Relaxed structures from a DFT study of an O vacancy holding one H in amorphous In-Zn oxide (In:Zn = 1:1)

They can include metastable forms and reference structures, such as a clean host or a free molecule. Learned potentials proposed many of the starting structures, and made any amorphous part.

A periodic cell (HIn36O89Zn36, charge +1), relaxed in HSE06:
162
Lattice="12.8149 0 0 0 12.8149 0 0 0 12.8149" pbc="T T T"
O 11.151 11.888 0.344
O 1.131 11.496 0.363
In 5.163 12.69 0.544
O 3.116 9.314 0.631
O 6.445 1.551 0.759
Zn 4.983 9.035 0.928
In 9.755 10.357 0.852
O 8.872 3.698 1.096
Zn 7.613 5.198 1.195
O 5.705 10.836 1.236
In 4.696 5.541 1.264
O 0.734 6.32 1.323
Zn 11.763 1.899 1.354
O 3.881 3.533 1.355
O 8.363 6.954 1.438
O 11.637 3.814 1.541
In 10.515 7.135 1.518
Zn 12.661 12.271 1.564
In 8.344 0.895 1.654
O 5.626 7.465 1.798
Zn 2.124 10.462 1.794
In 2.337 2.128 2.027
O 8.744 11.739 2.13
O 4.1 0.924 2.274
O 0.456 1.17 2.3
O 10.487 8.993 2.292
In 5.535 2.572 2.449
O 10.17 1.482 2.503
O 6.253 4.609 2.459
Zn 1.664 7.261 2.739
Zn 6.997 11.016 2.66
In 12.758 4.93 2.907
O 3.433 6.257 2.896
Zn 7.35 7.822 2.869
In 9.92 3.578 3.011
O 1.115 9.069 2.986
O 10.762 5.848 3.109
O 12.042 11.442 3.122
O 7.209 1.592 3.341
O 1.592 3.549 3.353
Zn 12.015 9.499 3.412
O 2.493 11.534 3.42
Zn 4.729 7.502 3.617
Zn 10.418 12.566 3.625
O 7.528 9.511 3.768
Zn 4.038 12.651 3.981
Zn 0.04 1.976 4.171
O 11.653 3.482 4.244
O 5.926 11.865 4.223
In 2.902 4.841 4.339
O 0.961 6.075 4.348
Zn 2.436 9.719 4.345
O 4.713 3.643 4.437
O 8.583 4.442 4.402
In 6.474 4.897 4.493
O 6.455 6.987 4.466
O 4.196 9.073 4.457
In 0.64 12.065 4.569
Zn 9.867 6.137 4.764
O 11.724 0.486 4.979
O 1.567 1.083 4.979
In 7.283 0.475 5.15
O 9.099 12.232 5.073
In 9.157 9.844 5.167
O 11.182 9.821 5.157
In 5.792 10.051 5.296
O 9.219 7.67 5.713
O 1.238 10.41 5.707
O 4.251 0.79 5.777
Zn 5.055 2.574 6.029
H 1.012 3.36 6.03
Zn 11.394 3.63 6.144
O 7.09 2.328 6.2
O 2.991 5.778 6.179
In 8.519 3.876 6.515
O 6.757 5.231 6.546
O 10.27 5.172 6.481
In 0.961 6.159 6.524
In 7.235 7.385 6.5
Zn 12.522 9.403 6.482
O 7.492 9.715 6.477
Zn 2.401 0.765 6.615
In 10.586 0.283 6.68
O 0.47 3.765 6.718
O 12.264 7.507 6.901
O 10.161 2.351 7.017
O 4.626 10.605 6.986
Zn 2.636 10.347 7.176
O 6.861 12.726 7.227
Zn 4.883 12.476 7.282
Zn 3.724 7.186 7.356
O 5.494 7.914 7.494
In 10.383 6.998 7.62
O 9.762 11.402 7.569
O 2.326 8.507 7.676
Zn 7.848 11.198 7.819
O 12.342 0.505 7.892
O 5.064 3.167 7.9
O 2.385 12.127 7.896
Zn 0.404 2.2 8.111
Zn 5.534 5.083 8.127
O 8.335 6.903 8.239
O 12.733 10.088 8.345
In 6.821 1.843 8.416
Zn 5.409 9.558 8.481
O 8.249 3.705 8.561
O 1.041 5.949 8.621
In 3.328 2.207 8.789
O 4.82 0.716 8.942
O 3.941 6.017 8.964
In 10.832 10.568 9.03
In 0.696 12.042 9.109
In 9.957 2.627 9.22
O 10.254 8.648 9.207
O 8.723 0.953 9.289
In 1.123 8.314 9.315
O 12.023 3.12 9.45
O 7.272 10.016 9.355
O 10.64 5.885 9.488
Zn 8.284 8.411 9.462
Zn 2.439 4.983 9.569
Zn 12.405 5.162 9.626
In 8.393 5.434 9.833
O 6.265 5.519 9.956
O 4.65 10.293 10.175
Zn 4.675 12.303 10.328
O 1.255 0.805 10.428
O 3.602 3.499 10.457
O 11.521 11.88 10.464
O 6.566 2.284 10.562
O 1.263 10.383 10.56
Zn 7.723 0.494 10.842
Zn 5.508 3.913 10.755
In 4.641 6.847 10.765
O 0.051 7.473 10.868
O 2.72 7.886 10.86
O 9.244 3.789 11.039
O 8.596 7.196 11.021
In 10.76 7.506 11.005
O 0.999 4.638 11.121
In 0.464 2.576 11.174
In 6.566 10.19 11.355
In 3.054 9.93 11.497
O 6.333 12.228 11.496
Zn 10.628 0.364 11.775
O 5.775 8.242 11.877
In 12.465 10.597 11.919
O 3.659 12.165 12.012
Zn 1.964 0.208 12.141
O 11.531 2.118 12.207
In 1.429 6.538 12.188
In 7.638 2.891 12.252
Zn 3.124 3.659 12.332
O 3.521 5.735 12.332
O 11.023 9.196 12.286
O 8.865 1.022 12.371
In 10.571 4.106 12.596
O 6.328 4.576 12.585
O 10.861 6.131 12.612
Zn 7.635 7.767 12.591
O 8.109 9.677 12.622
O 1.885 2.135 12.761

A periodic cell (HIn36O89Zn36, charge +1), relaxed in r2SCAN:
162
Lattice="12.8149 0 0 0 12.8149 0 0 0 12.8149" pbc="T T T"
O 11.119 11.779 0.315
O 1.086 11.39 0.374
In 5.135 12.707 0.5
O 3.062 9.267 0.601
O 6.43 1.564 0.731
Zn 4.933 8.996 0.888
In 9.692 10.325 0.935
O 8.857 3.674 1.082
O 5.669 10.806 1.124
Zn 7.637 5.221 1.159
O 3.86 3.52 1.338
In 4.69 5.545 1.252
O 0.663 6.411 1.34
Zn 11.83 1.861 1.421
O 8.386 6.976 1.404
In 10.589 7.219 1.449
O 11.68 3.77 1.512
Zn 12.591 12.219 1.53
In 8.339 0.894 1.626
O 5.618 7.467 1.785
Zn 2.12 10.405 1.813
In 2.333 2.1 2.037
O 8.646 11.731 2.111
O 4.106 0.9 2.255
O 0.512 1.058 2.302
In 5.534 2.577 2.439
O 6.265 4.62 2.418
O 10.18 1.464 2.48
O 10.373 8.993 2.459
Zn 6.904 11.011 2.603
Zn 1.655 7.261 2.794
Zn 7.369 7.829 2.832
In 12.726 4.952 2.893
O 3.41 6.235 2.901
In 9.913 3.572 2.996
O 10.736 5.857 3.036
O 1.087 9.073 3.027
O 11.987 11.444 3.127
O 7.232 1.621 3.322
O 1.554 3.526 3.336
Zn 11.998 9.496 3.445
O 2.507 11.509 3.395
Zn 4.709 7.494 3.598
O 7.481 9.527 3.726
Zn 10.48 12.663 3.652
Zn 4.012 12.662 3.986
O 11.635 3.499 4.224
O 5.903 11.871 4.179
O 0.949 6.064 4.348
Zn 0.211 2.163 4.403
O 4.706 3.631 4.388
O 8.572 4.47 4.365
In 2.857 4.809 4.373
O 6.453 7.021 4.433
Zn 2.421 9.72 4.393
In 6.464 4.923 4.46
O 4.168 9.057 4.451
In 0.654 12.111 4.495
Zn 9.852 6.168 4.692
O 1.695 1.059 4.94
O 11.801 0.578 5.002
O 9.142 12.254 5.034
In 7.296 0.468 5.109
In 9.169 9.854 5.085
O 11.205 9.839 5.194
In 5.783 10.043 5.265
O 9.237 7.695 5.671
O 1.243 10.473 5.732
O 4.29 0.799 5.772
Zn 5.1 2.582 5.971
Zn 11.421 3.697 6.145
O 7.113 2.331 6.164
O 2.975 5.741 6.217
O 10.249 5.218 6.429
Zn 12.57 9.354 6.447
O 7.501 9.718 6.44
In 8.534 3.895 6.481
O 6.765 5.257 6.516
In 7.242 7.417 6.469
Zn 2.428 0.766 6.629
In 0.88 5.911 6.557
In 10.588 0.301 6.664
O 0.43 3.798 6.699
O 10.175 2.377 7.01
O 12.335 7.478 6.964
O 4.633 10.634 6.97
Zn 2.655 10.414 7.188
O 6.898 12.724 7.193
Zn 3.679 7.197 7.312
Zn 4.934 12.491 7.266
O 5.471 7.913 7.467
O 9.729 11.411 7.526
In 10.388 7.022 7.587
O 2.404 8.599 7.724
O 5.13 3.24 7.828
Zn 7.819 11.168 7.804
O 12.325 0.557 7.938
Zn 0.312 2.309 7.908
O 2.367 12.181 7.968
Zn 5.539 5.171 8.078
O 8.332 6.91 8.218
O 12.66 10.038 8.31
In 6.857 1.855 8.385
O 8.254 3.693 8.537
Zn 5.356 9.539 8.475
In 3.412 2.36 8.637
O 1.044 6.002 8.704
O 4.843 0.764 8.895
O 3.925 6.024 8.934
In 10.747 10.543 9
In 0.591 11.931 9.039
In 9.976 2.605 9.212
In 1.079 8.254 9.243
O 10.217 8.621 9.243
O 8.738 0.923 9.266
O 7.245 10.008 9.34
O 12.053 3.095 9.496
O 10.648 5.862 9.457
Zn 8.232 8.391 9.472
Zn 2.439 5.018 9.629
Zn 12.391 5.106 9.584
In 8.398 5.413 9.806
O 6.265 5.539 9.917
H 2.037 0.908 10.063
O 4.625 10.323 10.147
Zn 4.65 12.334 10.268
O 3.603 3.514 10.445
O 1.195 0.703 10.501
O 6.556 2.299 10.527
O 1.218 10.399 10.533
O 11.509 11.796 10.472
Zn 5.516 3.941 10.728
In 4.635 6.859 10.739
Zn 7.723 0.48 10.804
O 2.709 7.88 10.832
O 0.03 7.663 10.944
O 9.257 3.755 11.017
O 8.573 7.165 11.013
In 10.739 7.452 11.009
In 0.431 2.64 11.236
O 0.981 4.686 11.154
In 6.533 10.214 11.363
In 3.014 9.933 11.458
O 6.296 12.267 11.451
Zn 10.613 0.289 11.777
O 5.763 8.246 11.869
In 12.418 10.413 11.92
O 3.605 12.2 11.952
O 11.546 2.014 12.244
In 7.625 2.884 12.229
In 1.418 6.611 12.21
O 8.863 0.995 12.339
Zn 3.158 3.657 12.324
O 3.501 5.737 12.324
Zn 1.902 0.141 12.354
O 10.998 9.008 12.524
In 10.571 4.05 12.597
O 6.327 4.595 12.554
O 10.868 6.072 12.592
Zn 7.618 7.763 12.577
O 8.127 9.668 12.556
O 1.889 2.099 12.724

A periodic cell (HIn36O89Zn36, charge +1), relaxed in HSE06:
162
Lattice="12.8149 0 0 0 12.8149 0 0 0 12.8149" pbc="T T T"
O 11.137 11.856 0.324
O 1.095 11.456 0.379
In 5.154 12.691 0.507
O 3.083 9.319 0.573
O 6.433 1.546 0.741
In 9.718 10.35 0.842
Zn 4.943 9.021 0.889
O 8.86 3.693 1.092
Zn 7.595 5.198 1.172
O 5.662 10.826 1.191
O 3.857 3.519 1.335
In 4.655 5.542 1.288
O 0.724 6.337 1.328
Zn 11.791 1.897 1.411
O 8.335 6.96 1.413
O 11.647 3.807 1.511
In 10.492 7.145 1.495
In 8.333 0.879 1.64
Zn 12.615 12.25 1.565
O 5.575 7.468 1.794
Zn 2.119 10.42 1.798
In 2.33 2.115 2.023
O 8.674 11.719 2.073
O 4.092 0.914 2.253
O 0.486 1.123 2.296
O 10.465 8.997 2.289
In 5.526 2.566 2.43
O 6.231 4.607 2.432
O 10.158 1.47 2.493
Zn 6.945 11.006 2.624
Zn 1.639 7.234 2.79
Zn 7.314 7.826 2.839
In 12.731 4.927 2.898
O 3.41 6.221 2.936
In 9.904 3.569 3.002
O 1.106 9.059 3.003
O 10.731 5.843 3.073
O 12.018 11.448 3.146
O 7.206 1.594 3.32
O 1.569 3.522 3.339
Zn 12.003 9.495 3.403
O 2.5 11.505 3.404
Zn 4.694 7.49 3.627
O 7.508 9.513 3.738
Zn 10.48 12.652 3.664
Zn 4.015 12.661 3.978
O 11.632 3.474 4.207
O 5.917 11.867 4.203
Zn 0.197 2.111 4.344
O 0.931 6.043 4.343
O 4.705 3.64 4.412
O 8.56 4.444 4.37
In 2.85 4.798 4.387
O 6.441 6.994 4.441
Zn 2.421 9.716 4.372
In 6.459 4.907 4.466
O 4.179 9.065 4.47
In 0.655 12.08 4.541
Zn 9.832 6.144 4.724
O 11.79 0.544 5.019
O 1.671 1.026 4.951
O 9.134 12.239 5.043
In 7.305 0.464 5.115
In 9.158 9.842 5.115
O 11.184 9.77 5.153
In 5.783 10.052 5.275
O 9.213 7.681 5.684
O 1.237 10.435 5.735
O 4.287 0.803 5.776
Zn 5.113 2.577 5.983
Zn 11.406 3.679 6.122
O 7.127 2.318 6.171
O 2.947 5.753 6.208
O 10.23 5.196 6.44
O 7.495 9.718 6.44
In 8.522 3.886 6.492
O 6.768 5.244 6.513
In 7.233 7.397 6.47
Zn 12.542 9.334 6.45
Zn 2.437 0.778 6.632
In 0.864 5.895 6.551
In 10.597 0.304 6.685
O 0.399 3.81 6.709
O 10.17 2.367 7.023
O 12.315 7.447 6.951
O 4.636 10.64 6.971
Zn 2.654 10.407 7.194
O 6.914 12.729 7.195
Zn 3.671 7.189 7.327
Zn 4.951 12.498 7.257
O 5.474 7.904 7.452
In 10.38 6.999 7.592
O 9.76 11.421 7.555
O 5.16 3.228 7.847
O 2.417 8.603 7.771
Zn 7.845 11.173 7.794
O 12.345 0.562 7.92
Zn 0.28 2.336 7.926
O 2.359 12.177 7.961
Zn 5.565 5.162 8.104
O 8.327 6.892 8.213
O 12.659 10.037 8.319
In 6.876 1.848 8.393
O 8.259 3.704 8.545
Zn 5.365 9.537 8.456
In 3.461 2.342 8.666
O 1.063 5.985 8.684
O 4.876 0.75 8.903
O 3.949 6.028 8.954
In 10.762 10.536 9.029
In 0.592 11.935 9.013
In 9.967 2.63 9.216
O 10.218 8.62 9.198
O 8.745 0.949 9.287
In 1.092 8.219 9.256
O 7.251 9.999 9.327
Zn 8.247 8.384 9.448
O 12.031 3.114 9.513
O 10.643 5.873 9.466
Zn 2.458 5.004 9.606
Zn 12.403 5.145 9.605
In 8.402 5.425 9.815
O 6.277 5.543 9.944
H 1.977 0.958 9.991
O 4.632 10.31 10.148
Zn 4.678 12.325 10.28
O 3.632 3.514 10.448
O 11.506 11.858 10.438
O 1.179 0.724 10.485
O 6.582 2.291 10.539
O 1.226 10.421 10.538
Zn 5.539 3.933 10.745
Zn 7.719 0.495 10.825
In 4.631 6.848 10.762
O 0.034 7.523 10.892
O 2.702 7.868 10.853
O 9.249 3.778 11.03
O 8.586 7.179 11.006
In 10.746 7.489 10.994
In 0.418 2.645 11.234
O 1.019 4.658 11.152
In 6.543 10.193 11.328
In 3.019 9.922 11.432
O 6.321 12.232 11.464
Zn 10.612 0.344 11.774
O 5.759 8.246 11.859
In 12.439 10.553 11.9
O 3.638 12.221 11.957
O 11.532 2.072 12.24
In 7.635 2.881 12.244
In 1.424 6.578 12.204
Zn 1.944 0.169 12.315
Zn 3.14 3.669 12.316
O 3.52 5.743 12.338
O 10.984 9.174 12.288
O 8.856 1.016 12.36
In 10.55 4.094 12.602
O 6.33 4.56 12.565
O 10.843 6.12 12.602
Zn 7.618 7.766 12.563
O 8.094 9.672 12.576
O 1.876 2.114 12.72

A periodic cell (HIn36O89Zn36, charge +1), relaxed in r2SCAN:
162
Lattice="12.8149 0 0 0 12.8149 0 0 0 12.8149" pbc="T T T"
O 1.088 11.438 0.373
O 11.11 11.798 0.358
In 5.134 12.686 0.601
O 3.051 9.236 0.66
O 6.42 1.554 0.759
Zn 4.929 9 0.949
In 9.685 10.344 0.976
O 8.844 3.663 1.087
Zn 7.618 5.2 1.164
O 5.666 10.794 1.234
In 4.661 5.547 1.294
Zn 11.807 1.882 1.395
O 3.856 3.526 1.374
O 0.653 6.411 1.355
O 8.372 6.955 1.439
O 11.649 3.791 1.533
In 10.574 7.229 1.467
Zn 12.612 12.25 1.549
In 8.334 0.907 1.654
O 5.608 7.46 1.832
Zn 2.101 10.443 1.804
In 2.319 2.092 2.054
O 8.647 11.747 2.171
O 4.105 0.911 2.312
O 0.462 1.105 2.341
O 6.251 4.628 2.443
O 10.175 1.474 2.5
In 5.521 2.589 2.46
O 10.349 8.997 2.494
Zn 6.913 11.021 2.689
Zn 1.639 7.273 2.805
In 12.718 4.962 2.911
O 3.391 6.248 2.935
Zn 7.362 7.824 2.867
In 9.901 3.592 3.001
O 1.06 9.085 3.019
O 10.734 5.88 3.061
O 11.994 11.453 3.139
O 7.22 1.637 3.346
O 1.543 3.547 3.336
O 2.503 11.512 3.411
Zn 11.978 9.509 3.466
Zn 4.699 7.491 3.642
Zn 10.472 12.662 3.665
O 7.47 9.516 3.784
Zn 3.994 12.671 4.026
O 11.617 3.507 4.237
Zn 0.151 2.124 4.303
O 5.898 11.882 4.277
O 4.692 3.652 4.444
O 8.564 4.499 4.382
In 2.829 4.817 4.401
O 0.93 6.086 4.375
Zn 2.406 9.709 4.357
In 6.453 4.923 4.488
O 6.446 7.018 4.475
O 4.152 9.052 4.5
In 0.652 12.103 4.529
Zn 9.855 6.2 4.711
O 1.682 1.074 4.875
O 11.797 0.564 5.023
In 7.3 0.505 5.136
In 9.156 9.866 5.135
O 9.131 12.288 5.073
O 11.192 9.865 5.222
In 5.766 10.019 5.329
O 9.22 7.708 5.712
O 1.24 10.451 5.728
O 4.258 0.856 5.791
Zn 5.092 2.632 6.043
O 7.112 2.368 6.176
Zn 11.439 3.709 6.154
O 2.965 5.753 6.243
O 10.264 5.244 6.442
In 8.555 3.925 6.486
In 7.228 7.407 6.508
Zn 12.547 9.401 6.494
O 7.499 9.762 6.492
Zn 2.415 1.116 6.573
O 6.731 5.24 6.563
In 0.872 5.955 6.59
In 10.579 0.321 6.683
O 0.422 3.855 6.748
O 10.16 2.401 7.007
O 12.331 7.527 7.019
O 4.603 10.682 7.011
Zn 2.649 10.361 7.122
Zn 4.985 12.543 7.207
Zn 3.693 7.191 7.335
O 6.901 12.803 7.303
O 5.45 7.994 7.424
In 10.385 7.035 7.619
O 9.717 11.434 7.559
O 2.418 8.594 7.767
Zn 0.324 2.329 7.925
Zn 7.815 11.198 7.856
O 2.246 12.185 7.86
O 12.279 0.597 7.973
O 5.116 3.114 7.953
Zn 5.519 5.081 8.126
O 8.322 6.919 8.251
O 12.708 10.14 8.338
In 6.947 1.923 8.4
H 3.007 12.47 8.43
O 8.279 3.717 8.548
Zn 5.33 9.567 8.513
O 1.039 6.047 8.741
In 3.284 2.289 8.779
O 4.394 0.501 8.913
O 3.946 6.016 8.95
In 10.778 10.563 9.003
In 10.012 2.627 9.224
In 0.546 12.08 9.208
O 8.772 0.949 9.309
In 1.071 8.301 9.276
O 10.224 8.645 9.258
O 7.236 10.023 9.375
O 12.051 3.132 9.489
O 10.643 5.881 9.489
Zn 8.24 8.417 9.488
Zn 12.394 5.121 9.612
Zn 2.429 5.055 9.657
In 8.393 5.429 9.844
O 6.26 5.5 9.95
O 4.623 10.279 10.21
O 1.317 0.815 10.424
Zn 4.658 12.305 10.423
O 6.503 2.225 10.514
O 3.566 3.52 10.469
O 11.488 11.798 10.521
O 1.23 10.422 10.575
Zn 7.736 0.441 10.817
Zn 5.489 3.901 10.755
In 4.637 6.843 10.776
O 2.704 7.861 10.863
O 9.23 3.757 11.03
O 8.565 7.194 11.033
In 10.736 7.476 11.033
O 0.023 7.708 10.98
In 0.467 2.57 11.191
O 0.973 4.674 11.169
In 6.532 10.182 11.399
In 3.005 9.905 11.52
O 6.317 12.241 11.512
Zn 10.617 0.309 11.813
O 5.762 8.22 11.92
In 12.42 10.421 11.971
O 3.625 12.117 12.087
Zn 1.919 0.164 12.166
O 11.535 2.05 12.231
In 7.613 2.851 12.223
In 1.4 6.6 12.223
O 3.499 5.724 12.35
O 8.85 0.988 12.362
Zn 3.1 3.662 12.361
In 10.568 4.059 12.597
O 6.319 4.541 12.562
O 10.85 6.085 12.606
Zn 7.62 7.757 12.62
O 10.985 9.021 12.563
O 8.112 9.667 12.619
O 1.885 2.108 12.772

A periodic cell (HIn36O89Zn36, charge +1), relaxed in HSE06:
162
Lattice="12.8149 0 0 0 12.8149 0 0 0 12.8149" pbc="T T T"
O 1.092 11.474 0.381
O 11.122 11.865 0.358
O 3.072 9.277 0.639
In 5.146 12.671 0.601
O 6.426 1.529 0.76
Zn 4.94 9.021 0.95
In 9.708 10.365 0.888
O 8.85 3.678 1.096
Zn 7.575 5.171 1.164
In 4.614 5.55 1.344
O 0.719 6.336 1.345
O 5.665 10.813 1.281
Zn 11.778 1.915 1.393
O 3.855 3.526 1.375
O 8.317 6.937 1.443
O 11.623 3.824 1.534
In 10.477 7.159 1.508
Zn 12.626 12.268 1.575
In 8.331 0.891 1.663
O 5.563 7.462 1.847
Zn 2.098 10.446 1.796
In 2.317 2.107 2.043
O 8.673 11.734 2.135
O 4.095 0.923 2.303
O 0.449 1.149 2.32
O 10.428 8.999 2.337
In 5.519 2.578 2.436
O 10.155 1.481 2.508
O 6.216 4.617 2.45
Zn 6.952 11.013 2.703
Zn 1.617 7.249 2.808
In 12.723 4.938 2.914
Zn 7.307 7.817 2.873
In 9.894 3.588 3.005
O 3.387 6.239 2.981
O 1.075 9.071 3.009
O 10.729 5.868 3.093
O 12.015 11.458 3.156
O 7.195 1.613 3.338
O 1.558 3.542 3.344
Zn 11.978 9.51 3.431
O 2.499 11.51 3.417
Zn 4.684 7.492 3.679
Zn 10.472 12.659 3.678
O 7.492 9.501 3.793
Zn 4.003 12.672 4.013
O 11.612 3.488 4.221
Zn 0.145 2.096 4.283
Zn 2.406 9.713 4.347
O 5.917 11.881 4.296
O 8.552 4.475 4.383
In 2.82 4.807 4.423
O 0.91 6.063 4.369
O 4.69 3.666 4.471
In 6.447 4.906 4.491
O 6.434 6.989 4.484
O 4.161 9.069 4.516
In 0.655 12.085 4.556
Zn 9.838 6.181 4.738
O 1.665 1.049 4.882
O 11.793 0.539 5.037
In 7.305 0.505 5.139
O 9.124 12.292 5.086
In 9.141 9.85 5.16
O 11.165 9.805 5.188
In 5.764 10.035 5.341
O 9.19 7.696 5.722
O 1.234 10.431 5.732
O 4.264 0.853 5.791
Zn 5.109 2.62 6.05
Zn 11.424 3.7 6.135
O 7.131 2.357 6.177
O 2.935 5.775 6.237
In 8.548 3.922 6.49
O 10.246 5.23 6.45
In 7.215 7.385 6.509
Zn 12.523 9.388 6.495
O 7.492 9.776 6.49
Zn 2.425 1.098 6.566
O 6.734 5.225 6.56
In 0.853 5.943 6.584
In 10.59 0.333 6.701
O 0.402 3.861 6.733
O 10.155 2.4 7.015
O 12.305 7.5 6.989
O 4.6 10.69 7.013
Zn 2.637 10.365 7.139
Zn 4.986 12.551 7.221
O 6.899 0.004 7.327
Zn 3.682 7.191 7.356
O 5.452 7.988 7.409
In 10.378 7.017 7.624
O 9.741 11.457 7.587
O 2.431 8.609 7.821
Zn 7.835 11.212 7.847
Zn 0.32 2.367 7.949
O 2.239 12.191 7.864
O 12.301 0.619 7.953
O 5.148 3.095 7.967
Zn 5.543 5.069 8.149
O 8.317 6.906 8.245
O 12.7 10.15 8.339
In 6.988 1.93 8.402
H 2.999 12.488 8.43
Zn 5.335 9.568 8.497
O 8.291 3.73 8.55
O 1.058 6.035 8.717
In 3.313 2.294 8.779
O 4.336 0.472 8.923
O 3.971 6.021 8.969
In 10.787 10.559 9.021
In 10.019 2.658 9.224
O 10.227 8.646 9.219
In 0.538 12.099 9.184
O 8.798 0.981 9.329
In 1.092 8.28 9.306
O 7.239 10.017 9.362
O 12.043 3.16 9.506
O 10.637 5.891 9.494
Zn 8.254 8.414 9.466
Zn 2.445 5.045 9.635
Zn 12.409 5.167 9.64
In 8.398 5.441 9.85
O 6.273 5.496 9.972
O 4.626 10.262 10.217
O 1.267 0.803 10.447
Zn 4.674 12.291 10.429
O 6.533 2.207 10.51
O 3.594 3.514 10.466
O 11.485 11.852 10.486
O 1.23 10.41 10.575
Zn 7.738 0.45 10.826
Zn 5.513 3.882 10.764
In 4.638 6.828 10.8
O 0.028 7.555 10.927
O 2.703 7.845 10.891
O 9.232 3.778 11.037
O 8.578 7.205 11.024
In 10.742 7.507 11.02
In 0.463 2.573 11.191
O 1.016 4.649 11.166
In 6.538 10.165 11.368
In 3.006 9.898 11.506
O 6.333 12.212 11.506
Zn 10.623 0.363 11.804
O 5.762 8.218 11.911
In 12.433 10.546 11.948
O 3.642 12.132 12.092
Zn 1.947 0.185 12.164
O 11.528 2.104 12.229
In 7.634 2.839 12.225
In 1.412 6.564 12.221
O 8.846 1.002 12.376
Zn 3.098 3.668 12.351
O 3.527 5.724 12.367
O 10.978 9.166 12.352
In 10.551 4.094 12.603
O 6.336 4.487 12.558
O 10.822 6.125 12.617
Zn 7.624 7.763 12.603
O 8.085 9.673 12.628
O 1.884 2.123 12.77
